Relaxed structures from a DFT study of vanadium on S's site in free-standing monolayer 2H-MoS2

They can include metastable forms and reference structures, such as a clean host or a free molecule. Learned potentials proposed many of the starting structures, and made any amorphous part.

A slab (Mo36S71V, charge +2, net moment 3 μB), relaxed in r2SCAN+rVV10:
108
Lattice="19.0338 0 0 -9.5169 16.4837 0 0 0 19" pbc="T T F"
S -0.002 1.832 7.574
S 3.204 1.841 7.643
S 1.6 4.59 7.631
S -7.926 15.537 7.647
S 7.929 15.551 7.632
S 9.519 1.842 7.726
S 12.693 1.844 7.715
S 6.346 1.852 7.719
S 15.868 1.861 7.66
S -1.609 4.559 7.661
S 4.773 4.582 7.715
S 7.937 4.585 7.732
S 11.103 4.584 7.732
S 14.268 4.584 7.717
S -3.182 7.317 7.717
S -0.005 7.327 7.698
S 3.183 7.319 7.715
S 6.352 7.326 7.731
S 9.52 7.326 7.737
S 12.685 7.325 7.733
S -4.767 10.068 7.729
S -1.593 10.07 7.715
S 1.589 10.07 7.713
S 4.766 10.068 7.726
S 7.936 10.068 7.732
S 11.102 10.067 7.735
S -6.363 12.811 7.723
S -3.18 12.817 7.717
S -0.002 12.821 7.714
S 3.176 12.818 7.713
S 6.356 12.814 7.714
S 9.524 12.808 7.718
S -4.752 15.563 7.698
S -1.586 15.575 7.715
S 1.585 15.574 7.713
S 4.755 15.571 7.696
Mo 0.005 0.035 9.123
Mo 1.562 2.724 9.118
Mo 3.151 0.013 9.218
Mo 15.895 0.024 9.215
Mo -1.534 2.717 9.182
Mo -0.004 5.452 9.216
Mo 6.335 0.01 9.266
Mo 9.517 0.005 9.275
Mo 12.698 0.008 9.263
Mo 4.743 2.759 9.267
Mo 7.93 2.753 9.287
Mo 11.111 2.751 9.284
Mo 14.297 2.75 9.266
Mo 3.162 5.469 9.257
Mo 6.346 5.495 9.288
Mo 9.52 5.495 9.294
Mo 12.692 5.493 9.288
Mo 15.869 5.474 9.267
Mo -1.589 8.23 9.265
Mo 1.586 8.227 9.262
Mo 4.759 8.234 9.283
Mo 7.933 8.241 9.293
Mo 11.104 8.24 9.296
Mo 14.276 8.234 9.286
Mo -3.177 10.986 9.277
Mo -0.001 10.984 9.269
Mo 3.175 10.987 9.273
Mo 6.351 10.992 9.283
Mo 9.517 10.988 9.29
Mo 12.684 10.988 9.29
Mo -4.772 13.74 9.268
Mo -1.592 13.74 9.27
Mo 1.589 13.739 9.268
Mo 4.77 13.743 9.261
Mo 11.085 13.748 9.273
Mo 7.947 13.757 9.257
S 3.077 1.813 10.81
S 6.329 1.836 10.826
S 9.522 1.83 10.838
S 12.713 1.83 10.827
S 15.951 1.83 10.774
S -1.54 4.5 10.775
S 1.525 4.478 10.765
S 4.746 4.58 10.827
S 7.931 4.579 10.849
S 11.11 4.575 10.848
S 14.289 4.57 10.831
S -3.16 7.306 10.828
S -0.001 7.283 10.798
S 3.158 7.3 10.823
S 6.341 7.326 10.847
S 12.695 7.322 10.849
S -4.755 10.07 10.84
S -1.584 10.063 10.825
S 1.584 10.062 10.823
S 4.756 10.074 10.835
S 7.928 10.077 10.847
S -6.356 12.834 10.83
S -3.18 12.826 10.826
S 0 12.821 10.822
S 3.181 12.828 10.822
S 6.358 12.845 10.822
S 9.508 12.832 10.829
S -4.785 15.584 10.803
S -1.594 15.573 10.825
S 1.596 15.571 10.824
S 4.794 15.59 10.796
S -7.967 15.671 10.815
S 7.983 15.667 10.764
S 9.518 7.325 10.853
S 11.103 10.074 10.852
V 0.73 1.433 11.426

A slab (Mo36S71V, charge +2, net moment 1 μB), relaxed in r2SCAN+rVV10:
108
Lattice="19.0338 0 0 -9.5169 16.4837 0 0 0 19" pbc="T T F"
S 0.004 1.828 7.773
S 1.589 4.643 7.816
S 7.88 15.534 7.82
S 3.224 1.804 7.852
S 6.352 1.849 7.937
S 9.522 1.84 7.947
S 12.694 1.843 7.933
S 15.87 1.856 7.875
S -1.603 4.559 7.876
S 4.777 4.582 7.915
S 7.943 4.582 7.945
S 11.109 4.581 7.949
S 14.273 4.581 7.935
S -3.18 7.316 7.936
S -0.01 7.344 7.91
S 3.183 7.334 7.922
S 6.355 7.328 7.939
S 9.525 7.323 7.95
S -1.598 10.076 7.938
S 1.583 10.079 7.929
S 4.762 10.071 7.935
S 7.936 10.065 7.94
S 11.106 10.063 7.949
S -6.359 12.808 7.943
S -3.182 12.818 7.945
S -0.009 12.824 7.938
S 3.165 12.819 7.928
S 6.343 12.806 7.921
S 9.525 12.804 7.92
S -7.889 15.538 7.861
S -4.742 15.556 7.926
S -1.589 15.575 7.943
S 1.578 15.574 7.935
S 4.738 15.566 7.908
S 12.69 7.321 7.951
S -4.765 10.065 7.951
Mo 1.59 2.774 9.295
Mo 9.491 16.472 9.306
Mo 15.883 0.012 9.424
Mo -1.519 2.706 9.395
Mo -0.001 5.469 9.424
Mo -6.342 16.482 9.449
Mo 6.334 0.01 9.494
Mo 9.515 0.007 9.5
Mo 12.693 0.007 9.482
Mo 11.114 2.75 9.503
Mo 14.303 2.746 9.481
Mo 4.744 2.764 9.472
Mo 7.934 2.753 9.504
Mo -3.158 5.471 9.482
Mo 3.168 5.477 9.454
Mo 6.347 5.496 9.494
Mo 9.523 5.495 9.508
Mo 12.697 5.49 9.506
Mo -1.59 8.234 9.485
Mo 1.585 8.236 9.474
Mo 4.76 8.238 9.491
Mo 7.935 8.239 9.502
Mo 11.106 8.237 9.511
Mo 14.278 8.231 9.506
Mo -3.18 10.987 9.503
Mo -0.005 10.987 9.491
Mo 3.172 10.988 9.488
Mo 6.348 10.989 9.492
Mo 9.517 10.987 9.498
Mo 12.684 10.985 9.509
Mo -4.774 13.74 9.497
Mo -1.594 13.74 9.498
Mo 1.585 13.74 9.49
Mo 4.762 13.739 9.473
Mo 7.942 13.748 9.456
Mo 11.08 13.744 9.479
S 3.099 1.818 11.043
S 6.325 1.848 11.043
S 12.718 1.83 11.045
S 15.961 1.82 10.986
S -1.527 4.495 10.986
S 1.532 4.497 10.968
S 4.744 4.587 11.032
S 14.297 4.565 11.047
S -3.157 7.301 11.048
S 0 7.291 11.012
S 3.161 7.301 11.028
S -1.586 10.064 11.049
S 1.585 10.064 11.041
S 4.757 10.073 11.047
S -6.369 12.832 11.049
S -0.001 12.821 11.048
S 3.179 12.826 11.04
S 6.358 12.842 11.028
S 9.501 12.83 11.037
S -4.774 15.578 11.039
S 1.594 15.572 11.046
S 4.787 15.584 11.01
S 7.968 15.65 10.97
S 9.523 1.835 11.059
S 7.93 4.582 11.061
S 11.112 4.576 11.065
S 6.342 7.326 11.054
S 9.518 7.325 11.067
S 12.696 7.319 11.067
S -4.758 10.066 11.063
S 7.928 10.075 11.055
S 11.098 10.072 11.065
S -3.183 12.824 11.055
S -1.594 15.576 11.053
S -7.961 15.652 11.051
V 0.757 1.416 11.227

A slab (Mo36S71V, charge +2, net moment 3 μB), relaxed in r2SCAN+rVV10:
108
Lattice="19.0338 0 0 -9.5169 16.4837 0 0 0 19" pbc="T T F"
S -0.009 1.829 7.575
S 3.196 1.839 7.646
S 1.593 4.586 7.633
S -7.931 15.532 7.645
S 7.921 15.547 7.632
S 6.338 1.849 7.724
S 9.511 1.838 7.73
S 12.686 1.84 7.718
S 15.861 1.858 7.662
S -1.616 4.555 7.662
S 4.766 4.576 7.719
S 7.929 4.58 7.736
S 11.095 4.58 7.734
S 14.261 4.579 7.719
S -3.188 7.313 7.718
S -0.011 7.324 7.698
S 3.176 7.316 7.716
S 6.344 7.321 7.734
S 9.512 7.321 7.739
S 12.678 7.32 7.734
S -4.774 10.063 7.729
S -1.599 10.067 7.716
S 1.583 10.067 7.715
S 4.759 10.065 7.728
S 7.928 10.064 7.734
S 11.094 10.062 7.735
S -6.369 12.806 7.723
S -3.186 12.813 7.718
S -0.009 12.818 7.716
S 3.17 12.815 7.715
S 6.349 12.811 7.716
S 9.515 12.804 7.718
S -4.758 15.56 7.7
S -1.593 15.572 7.718
S 1.578 15.571 7.716
S 4.748 15.567 7.699
Mo 0 0.03 9.12
Mo 1.553 2.721 9.122
Mo 3.144 0.009 9.219
Mo 15.889 0.021 9.217
Mo -1.541 2.713 9.183
Mo -0.011 5.449 9.217
Mo 6.328 0.006 9.269
Mo 9.51 0.002 9.278
Mo 12.691 0.004 9.266
Mo 7.922 2.749 9.291
Mo 11.104 2.747 9.287
Mo 14.29 2.747 9.268
Mo 4.734 2.754 9.272
Mo 3.155 5.466 9.259
Mo 6.339 5.491 9.292
Mo 9.512 5.491 9.297
Mo 12.685 5.489 9.29
Mo 15.862 5.471 9.267
Mo -1.596 8.226 9.266
Mo 1.579 8.225 9.264
Mo 4.752 8.231 9.285
Mo 7.926 8.237 9.296
Mo 11.097 8.236 9.297
Mo 14.269 8.23 9.286
Mo -3.184 10.982 9.277
Mo -0.008 10.981 9.27
Mo 3.168 10.984 9.275
Mo 6.344 10.989 9.285
Mo 9.51 10.984 9.291
Mo 12.677 10.984 9.29
Mo -4.779 13.736 9.269
Mo -1.599 13.736 9.271
Mo 1.583 13.736 9.27
Mo 4.764 13.74 9.264
Mo 11.078 13.742 9.271
Mo 7.94 13.754 9.259
S 3.062 1.808 10.814
S 6.32 1.832 10.83
S 9.515 1.827 10.841
S 12.706 1.827 10.829
S 15.945 1.827 10.776
S -1.547 4.497 10.776
S 1.518 4.478 10.765
S 4.738 4.577 10.83
S 14.283 4.567 10.833
S -3.166 7.303 10.829
S -0.009 7.28 10.799
S 3.151 7.297 10.824
S 6.334 7.323 10.849
S 12.688 7.318 10.85
S -4.762 10.066 10.841
S -1.591 10.06 10.826
S 1.577 10.058 10.824
S 4.75 10.071 10.837
S 7.922 10.073 10.849
S -6.364 12.829 10.83
S -3.188 12.822 10.827
S -0.007 12.817 10.824
S 3.174 12.825 10.824
S 6.352 12.842 10.824
S 9.502 12.828 10.83
S -4.793 15.58 10.804
S -1.602 15.569 10.828
S 1.589 15.567 10.827
S 4.788 15.587 10.799
S -7.972 15.662 10.812
S 7.979 15.666 10.765
S 7.923 4.575 10.853
S 11.103 4.572 10.85
S 9.511 7.322 10.856
S 11.096 10.07 10.852
V 0.711 1.409 11.425

A slab (Mo36S71V, net moment 1 μB), relaxed in r2SCAN+rVV10:
108
Lattice="19.0338 0 0 -9.5169 16.4837 0 0 0 19" pbc="T T F"
S -0.001 1.83 7.749
S 15.793 1.806 7.822
S -1.579 4.651 7.828
S -7.866 15.537 7.83
S 7.876 15.519 7.823
S 3.179 1.837 7.895
S 1.596 4.582 7.895
S 14.263 4.581 7.936
S -3.179 7.339 7.943
S 0.011 7.357 7.93
S -6.336 12.807 7.943
S 9.512 12.808 7.937
S 4.72 15.544 7.918
S -4.727 15.561 7.929
S 6.343 1.84 7.966
S 9.512 1.838 7.98
S 12.677 1.843 7.954
S 4.762 4.58 7.964
S 7.928 4.58 7.987
S 11.095 4.58 7.978
S 3.18 7.321 7.966
S 6.345 7.322 7.987
S 9.512 7.323 7.987
S 12.683 7.326 7.972
S -4.759 10.072 7.966
S -1.584 10.083 7.958
S 1.594 10.079 7.966
S 4.762 10.065 7.981
S 7.928 10.064 7.979
S 11.1 10.067 7.972
S -3.163 12.817 7.958
S 0.003 12.822 7.967
S 3.169 12.81 7.964
S 6.349 12.803 7.956
S -1.577 15.571 7.966
S 1.576 15.569 7.963
Mo 19.014 0 9.274
Mo 17.438 2.731 9.272
Mo 3.172 0.011 9.44
Mo 15.862 -0.001 9.411
Mo 1.514 2.706 9.398
Mo 0.01 5.488 9.439
Mo 6.343 0.002 9.511
Mo 9.518 0.002 9.528
Mo 12.693 0.003 9.501
Mo 4.729 2.744 9.502
Mo 7.922 2.747 9.537
Mo 11.107 2.748 9.531
Mo 14.303 2.744 9.477
Mo -3.159 5.48 9.463
Mo 3.156 5.471 9.502
Mo 6.336 5.489 9.538
Mo 9.516 5.493 9.543
Mo 12.696 5.49 9.521
Mo -4.754 8.238 9.519
Mo -1.583 8.24 9.499
Mo 1.588 8.239 9.511
Mo 4.754 8.234 9.537
Mo 7.929 8.24 9.543
Mo 11.103 8.241 9.535
Mo -6.345 10.994 9.519
Mo -3.171 10.99 9.518
Mo 0.003 10.989 9.521
Mo 3.175 10.988 9.529
Mo 6.348 10.991 9.532
Mo 9.516 10.996 9.521
Mo -4.759 13.74 9.499
Mo -1.584 13.738 9.521
Mo 1.59 13.738 9.522
Mo 4.764 13.737 9.502
Mo -7.936 13.754 9.464
Mo 7.943 13.761 9.479
S -1.525 4.472 10.949
S -7.993 15.672 10.95
S 3.059 1.817 11.01
S 16.008 1.807 10.993
S 1.518 4.489 11.01
S 14.313 4.565 11.042
S -3.154 7.293 11.049
S -0.002 7.293 11.036
S -6.364 12.852 11.049
S 9.525 12.858 11.043
S -4.788 15.582 11.036
S 4.793 15.587 11.024
S 7.984 15.707 10.994
S 6.309 1.828 11.073
S 9.518 1.83 11.088
S 12.73 1.834 11.057
S 4.727 4.56 11.072
S 7.922 4.574 11.097
S 11.116 4.576 11.089
S 3.152 7.297 11.073
S 6.337 7.32 11.097
S 9.52 7.327 11.098
S 12.701 7.32 11.08
S -4.756 10.074 11.074
S -1.585 10.063 11.069
S 1.585 10.065 11.077
S 4.758 10.074 11.089
S 7.935 10.085 11.09
S 11.105 10.085 11.081
S -3.181 12.826 11.069
S 0.002 12.821 11.077
S 3.184 12.829 11.074
S 6.367 12.853 11.058
S -1.594 15.57 11.077
S 1.6 15.574 11.074
V -0.442 1.58 11.251

A slab (Mo36S71V, net moment 3 μB), relaxed in r2SCAN+rVV10:
108
Lattice="19.0338 0 0 -9.5169 16.4837 0 0 0 19" pbc="T T F"
S 0.003 1.829 7.684
S 3.231 1.817 7.734
S 1.592 4.65 7.723
S 7.876 15.528 7.732
S 6.361 1.84 7.844
S 15.864 1.843 7.79
S -1.595 4.564 7.793
S 4.778 4.586 7.825
S -0.01 7.35 7.823
S 3.181 7.343 7.83
S 1.58 10.082 7.846
S 3.159 12.816 7.844
S 6.333 12.802 7.83
S 9.524 12.808 7.836
S -7.903 15.541 7.752
S -4.738 15.555 7.823
S 4.729 15.56 7.819
S 9.526 1.837 7.868
S 12.695 1.839 7.856
S 7.946 4.581 7.865
S 11.113 4.58 7.877
S 14.279 4.577 7.861
S -3.178 7.316 7.862
S 6.355 7.329 7.857
S 9.528 7.324 7.876
S 12.694 7.321 7.88
S -4.764 10.068 7.876
S -1.597 10.077 7.859
S 4.758 10.072 7.851
S 7.937 10.068 7.861
S 11.109 10.066 7.873
S -6.357 12.814 7.859
S -3.178 12.815 7.861
S -0.009 12.822 7.857
S -1.582 15.569 7.856
S 1.577 15.57 7.854
Mo 18.999 0.001 9.209
Mo 1.598 2.774 9.186
Mo 3.162 0.015 9.323
Mo 15.869 -0.001 9.333
Mo -1.518 2.694 9.308
Mo 0.006 5.48 9.334
Mo 6.339 0.006 9.397
Mo 9.516 0.001 9.417
Mo 12.691 -0.001 9.4
Mo 7.932 2.749 9.418
Mo 11.116 2.745 9.426
Mo 14.307 2.74 9.399
Mo 4.746 2.753 9.369
Mo -3.151 5.467 9.401
Mo 3.167 5.49 9.356
Mo 6.345 5.495 9.407
Mo 9.524 5.493 9.431
Mo 12.702 5.487 9.432
Mo -4.752 8.233 9.431
Mo -1.586 8.236 9.405
Mo 1.585 8.24 9.388
Mo 4.757 8.241 9.404
Mo 7.934 8.242 9.422
Mo 11.108 8.24 9.435
Mo -6.349 10.994 9.429
Mo -3.177 10.99 9.424
Mo -0.004 10.989 9.41
Mo 3.169 10.988 9.404
Mo 6.343 10.99 9.406
Mo 9.517 10.993 9.416
Mo -4.77 13.744 9.404
Mo -1.593 13.739 9.415
Mo 1.582 13.737 9.408
Mo 4.755 13.735 9.386
Mo 7.927 13.741 9.361
Mo 11.082 13.762 9.387
S 3.041 1.845 10.875
S 15.972 1.803 10.906
S -1.508 4.485 10.903
S 1.543 4.491 10.863
S 4.734 4.574 10.933
S 0.007 7.291 10.927
S 3.16 7.301 10.939
S 6.352 12.841 10.941
S 9.502 12.849 10.944
S -4.797 15.597 10.926
S 4.785 15.576 10.925
S 7.967 15.64 10.865
S -7.999 15.704 10.902
S 6.314 1.838 10.95
S 9.519 1.83 10.976
S 12.723 1.823 10.964
S 7.923 4.577 10.976
S 11.114 4.572 10.987
S 14.309 4.557 10.969
S -3.149 7.297 10.968
S 6.337 7.323 10.967
S 9.516 7.326 10.986
S 12.7 7.319 10.99
S -4.758 10.074 10.983
S -1.584 10.065 10.969
S 1.585 10.063 10.957
S 4.754 10.073 10.961
S 7.926 10.082 10.97
S 11.098 10.082 10.984
S -3.186 12.832 10.97
S -0.003 12.821 10.966
S 3.177 12.824 10.955
S -6.37 12.854 10.96
S -1.599 15.575 10.966
S 1.593 15.568 10.964
V 0.474 1.551 11.316

A slab (Mo36S71V, net moment 3 μB), relaxed in r2SCAN+rVV10:
108
Lattice="19.0338 0 0 -9.5169 16.4837 0 0 0 19" pbc="T T F"
S 0.003 1.835 7.685
S 1.591 4.654 7.731
S -7.893 15.53 7.737
S 7.871 15.532 7.724
S 3.211 1.824 7.751
S 15.869 1.851 7.793
S -1.596 4.575 7.792
S 4.772 4.584 7.836
S -0.01 7.36 7.82
S 3.181 7.351 7.83
S 1.581 10.092 7.845
S -6.346 12.808 7.846
S 3.16 12.826 7.846
S 6.333 12.809 7.83
S 9.519 12.806 7.827
S -4.739 15.561 7.824
S 4.731 15.569 7.823
S 6.344 1.85 7.858
S 9.518 1.843 7.876
S 12.694 1.846 7.862
S 7.939 4.582 7.873
S 11.109 4.582 7.881
S 14.278 4.581 7.862
S -3.178 7.322 7.858
S 6.352 7.329 7.861
S 9.524 7.323 7.877
S 12.692 7.322 7.878
S -4.76 10.068 7.87
S -1.595 10.085 7.856
S 4.758 10.079 7.851
S 7.932 10.068 7.858
S 11.107 10.065 7.867
S -3.173 12.821 7.858
S -0.008 12.832 7.858
S -1.586 15.579 7.862
S 1.576 15.58 7.86
Mo 1.571 2.781 9.206
Mo 9.495 16.467 9.19
Mo 3.152 0.007 9.324
Mo 15.875 0.006 9.334
Mo -1.509 2.716 9.309
Mo 0.003 5.493 9.335
Mo 6.331 0.011 9.404
Mo 9.513 0.008 9.424
Mo 12.692 0.007 9.405
Mo 14.308 2.747 9.402
Mo 4.725 2.758 9.386
Mo 7.923 2.754 9.429
Mo 11.113 2.751 9.432
Mo -3.152 5.476 9.4
Mo 3.165 5.501 9.361
Mo 6.34 5.497 9.415
Mo 9.52 5.496 9.436
Mo 12.701 5.491 9.433
Mo -4.752 8.237 9.427
Mo -1.586 8.245 9.401
Mo 4.756 8.248 9.406
Mo 7.931 8.244 9.423
Mo 11.107 8.242 9.432
Mo 1.585 8.25 9.387
Mo -6.347 10.993 9.42
Mo -3.176 10.994 9.419
Mo -0.004 10.997 9.409
Mo 3.169 10.997 9.404
Mo 6.344 10.996 9.405
Mo 9.516 10.994 9.409
Mo -4.769 13.743 9.399
Mo -1.594 13.746 9.416
Mo 1.583 13.745 9.411
Mo 4.758 13.743 9.388
Mo 7.93 13.748 9.357
Mo 11.09 13.75 9.372
S 3.02 1.828 10.902
S 15.98 1.814 10.905
S -1.508 4.5 10.907
S 1.542 4.516 10.864
S 4.725 4.583 10.943
S 0.005 7.304 10.926
S 3.158 7.314 10.941
S 6.358 12.848 10.94
S 9.507 12.85 10.934
S -4.804 15.592 10.928
S 4.791 15.584 10.928
S -8.012 15.683 10.878
S 7.981 15.652 10.864
S 6.303 1.842 10.96
S 9.516 1.836 10.983
S 12.725 1.83 10.968
S 7.92 4.583 10.984
S 11.113 4.578 10.991
S 14.31 4.565 10.971
S -3.15 7.305 10.966
S 6.334 7.33 10.97
S 9.515 7.331 10.987
S 12.699 7.325 10.988
S -4.758 10.077 10.978
S -1.584 10.072 10.966
S 1.585 10.072 10.956
S 4.755 10.082 10.961
S 7.927 10.086 10.968
S 11.099 10.086 10.977
S -6.368 12.85 10.953
S -3.187 12.834 10.967
S -0.003 12.828 10.967
S 3.179 12.831 10.957
S -1.604 15.579 10.97
S 1.593 15.575 10.969
V 0.48 1.577 11.315

A slab (Mo36S71V, net moment 5 μB), relaxed in r2SCAN+rVV10:
108
Lattice="19.0338 0 0 -9.5169 16.4837 0 0 0 19" pbc="T T F"
S 0 1.831 7.619
S 3.205 1.828 7.676
S 15.834 1.829 7.68
S -1.6 4.603 7.68
S 1.599 4.607 7.676
S 0 7.346 7.746
S -7.915 15.543 7.679
S 7.915 15.544 7.68
S -4.741 15.557 7.745
S 4.742 15.558 7.746
S 6.353 1.836 7.767
S 9.517 1.835 7.785
S 12.682 1.836 7.767
S 4.767 4.583 7.763
S 7.934 4.581 7.789
S 11.1 4.581 7.789
S 14.267 4.583 7.763
S -3.181 7.329 7.768
S 3.181 7.33 7.767
S 6.348 7.327 7.789
S 9.517 7.326 7.796
S 12.686 7.327 7.789
S -4.762 10.071 7.786
S -1.589 10.077 7.774
S 1.589 10.077 7.774
S 4.762 10.071 7.786
S 7.932 10.069 7.789
S 11.103 10.069 7.789
S -6.346 12.811 7.768
S -3.17 12.815 7.774
S 0 12.82 7.777
S 3.17 12.815 7.774
S 6.346 12.811 7.768
S 9.517 12.81 7.764
S -1.58 15.567 7.774
S 1.581 15.568 7.774
Mo 0.001 0.022 9.169
Mo -1.566 2.736 9.171
Mo 1.57 2.737 9.162
Mo 3.155 0.009 9.256
Mo 6.34 0.002 9.318
Mo 9.517 0 9.335
Mo 12.694 0.002 9.318
Mo 15.879 0.01 9.258
Mo 4.741 2.744 9.3
Mo 7.926 2.746 9.339
Mo 11.109 2.746 9.339
Mo 14.294 2.744 9.301
Mo -3.16 5.48 9.301
Mo -0.001 5.474 9.256
Mo 3.161 5.48 9.301
Mo 6.34 5.491 9.338
Mo 9.517 5.493 9.35
Mo 12.694 5.491 9.338
Mo -4.755 8.237 9.339
Mo -1.586 8.236 9.318
Mo 1.586 8.236 9.318
Mo 4.756 8.237 9.34
Mo 7.93 8.242 9.35
Mo 11.104 8.242 9.35
Mo -6.347 10.993 9.34
Mo -3.173 10.988 9.335
Mo 0 10.987 9.331
Mo 3.173 10.988 9.335
Mo 6.347 10.994 9.34
Mo 9.517 10.994 9.339
Mo -4.763 13.739 9.318
Mo -1.588 13.737 9.331
Mo 1.588 13.737 9.331
Mo 4.763 13.739 9.318
Mo -7.937 13.753 9.302
Mo 7.938 13.754 9.301
S 3.06 1.826 10.806
S 15.972 1.827 10.808
S -1.526 4.484 10.809
S 1.526 4.482 10.805
S 0 7.287 10.849
S -4.792 15.587 10.848
S 4.791 15.587 10.849
S -7.981 15.667 10.809
S 7.983 15.666 10.808
S 6.314 1.829 10.876
S 9.517 1.829 10.894
S 12.72 1.83 10.876
S 4.733 4.563 10.869
S 7.923 4.574 10.899
S 11.112 4.574 10.899
S 14.301 4.563 10.87
S -3.155 7.3 10.876
S 3.156 7.299 10.876
S 6.337 7.321 10.899
S 9.517 7.325 10.906
S 12.698 7.32 10.899
S -4.756 10.074 10.894
S -1.584 10.062 10.884
S 1.584 10.062 10.884
S 4.757 10.074 10.894
S 7.931 10.082 10.9
S 11.103 10.082 10.9
S -6.358 12.848 10.877
S -3.18 12.827 10.884
S 0 12.82 10.887
S 3.181 12.827 10.884
S 6.359 12.848 10.876
S 9.517 12.85 10.87
S -1.596 15.571 10.884
S 1.596 15.571 10.884
V 0.028 1.842 11.381

A slab (Mo36S71V, charge +1, net moment 2 μB), relaxed in r2SCAN+rVV10:
108
Lattice="19.0338 0 0 -9.5169 16.4837 0 0 0 19" pbc="T T F"
S 0 1.839 7.695
S 3.226 1.806 7.75
S 15.811 1.81 7.752
S -1.599 4.62 7.775
S 1.599 4.627 7.768
S -0.001 7.348 7.841
S -4.745 15.549 7.84
S 4.745 15.55 7.838
S -7.955 15.565 7.811
S 7.956 15.566 7.81
S 6.36 1.835 7.852
S 9.517 1.835 7.869
S 12.674 1.835 7.851
S 4.771 4.59 7.852
S 7.937 4.586 7.877
S 11.1 4.587 7.878
S 14.266 4.591 7.855
S -3.189 7.318 7.872
S 3.19 7.322 7.867
S 6.353 7.333 7.884
S 9.518 7.334 7.891
S 12.683 7.332 7.887
S -4.768 10.071 7.887
S -1.594 10.071 7.872
S 1.593 10.072 7.87
S 4.769 10.073 7.884
S 7.937 10.077 7.891
S 11.099 10.076 7.892
S -6.358 12.819 7.874
S -3.175 12.81 7.87
S -0.001 12.813 7.869
S 3.175 12.811 7.868
S 6.359 12.82 7.872
S 9.518 12.82 7.875
S -1.582 15.562 7.861
S 1.581 15.562 7.86
Mo 1.598 2.735 9.222
Mo 17.44 2.727 9.23
Mo -0.002 0.095 9.325
Mo 0 5.482 9.349
Mo 3.155 0.011 9.353
Mo 6.341 0.001 9.405
Mo 9.517 -0.001 9.42
Mo 12.693 0.001 9.404
Mo 15.878 0.011 9.352
Mo 4.746 2.746 9.385
Mo 7.929 2.748 9.425
Mo 11.106 2.748 9.425
Mo 14.287 2.745 9.385
Mo 3.17 5.469 9.4
Mo 6.345 5.494 9.431
Mo 9.518 5.497 9.441
Mo 12.691 5.493 9.434
Mo 15.868 5.466 9.406
Mo -1.589 8.229 9.418
Mo 1.589 8.229 9.415
Mo 4.762 8.238 9.438
Mo 7.933 8.246 9.448
Mo 11.102 8.246 9.45
Mo 14.274 8.236 9.442
Mo -6.351 10.997 9.443
Mo -3.176 10.985 9.434
Mo 0 10.981 9.426
Mo 3.176 10.985 9.431
Mo 6.352 10.998 9.441
Mo 9.517 11 9.446
Mo -4.765 13.738 9.418
Mo -1.588 13.733 9.422
Mo 1.588 13.733 9.421
Mo 4.765 13.738 9.415
Mo -7.945 13.764 9.418
Mo 7.945 13.765 9.417
S 3.076 1.827 10.891
S 15.952 1.825 10.892
S -1.508 4.47 10.941
S 1.516 4.481 10.936
S 0.001 7.29 10.947
S -4.787 15.587 10.943
S 4.786 15.587 10.941
S -7.972 15.673 10.919
S 7.969 15.673 10.919
S 6.319 1.831 10.961
S 9.517 1.828 10.979
S 12.715 1.83 10.961
S 4.747 4.558 10.961
S 7.927 4.573 10.989
S 11.107 4.572 10.99
S 14.288 4.556 10.964
S -3.162 7.294 10.975
S 3.164 7.296 10.971
S 6.342 7.321 10.997
S 9.517 7.325 11.005
S 12.692 7.32 11
S -4.759 10.075 10.996
S -1.585 10.059 10.981
S 1.587 10.059 10.98
S 4.76 10.075 10.993
S 7.931 10.084 11.003
S 11.103 10.084 11.005
S -3.178 12.826 10.981
S 0 12.818 10.978
S 3.179 12.826 10.978
S -6.357 12.851 10.982
S 6.357 12.851 10.98
S 9.517 12.853 10.986
S -1.594 15.571 10.971
S 1.595 15.57 10.97
V 0.024 2.524 11.305
